Tetragonal EuMgBi2 from first principles

EuMgBi2 was built from BaMgBi2 (I4/mmm; itself a constructed crystal) by replacing Ba by Eu.

How was it computed?
PBEsol: plane-wave DFT (our DFT code), gave the structure
PBEsol+SOC: plane-wave DFT (VASP), at the PBEsol geometry

Computing times, on virtual CPUs of a shared AMD EPYC server
Method | k-points | One run
PBEsol (our DFT code) | 8×8×8 | 1.9 min on 1 CPU
PBEsol+SOC (VASP) | 8×8×8 | not given
r2SCAN (VASP) | 8×8×8 | not given
v2-sregTM (VASP) | 8×8×8 | not given
HSE06 (our DFT code) | 8×8×8 | 83 s on 16 CPUs
HISS (our DFT code) | 8×8×8 | 98 s on 16 CPUs
One run is the wall time to compute the 8-atom cell from scratch, at fixed geometry with those k-points, plus any analysis of its bands, orbitals and charges, which differs between methods.

PBEsol: Without U the 4f levels lie too near the Fermi level. PBEsol+SOC: Without U the 4f levels lie too near the Fermi level; the spins' axis needn't be the easy one; such a functional's orbital moments tend to be too small, by 30 to 50% in metallic Fe and Co and several times over in CoO; the orbital moments and any gap depend on which of an open shell's states the run finds, which needn't be the lowest. Bulk EuMgBi2 was computed with parallel spins. At its relaxed geometry under PBEsol, the lower of two antiparallel starts ends within 15 meV per magnetic atom, so the true order is left open.

Where are the atoms?
The crystal is tetragonal (I4/mmm). Its primitive cell in extended XYZ format, in Å:
8
Lattice="0 -4.5661 0 -4.5661 0 0 2.2831 -2.2831 -11.0389" pbc="T T T"
Mg -2.283 -4.566 -5.519
Mg 0 -2.283 -5.519
Eu -2.283 -2.283 -8.555
Eu 0 -4.566 -2.484
Bi 0 -2.283 0
Bi -2.283 0 0
Bi -2.283 -2.283 -3.572
Bi 0 -4.566 -7.467

What does the calculation predict?
Property | Method and value
Formation energy (eV/atom) | PBEsol gives −0.630
Spin moment per atom (μB) | PBEsol gives 1.71, PBEsol+SOC gives 1.71
Volume per atom (Å³) | PBEsol gives 28.77
Bulk modulus (GPa) | PBEsol gives 38

It has no band gap in PBEsol, and the states at the Fermi level are mainly Eu f. The hybrid HISS in our DFT code disagrees on the volume per atom, giving 31.20 Å³. The hybrid HSE06 in our DFT code disagrees on the volume per atom, giving 31.14 Å³.

What is known of its stability?
At 0 K, PBEsol finds no imaginary vibration at the zone centre, though the machine-learned potential SevenNet-0 finds a vibration that is very soft or unstable.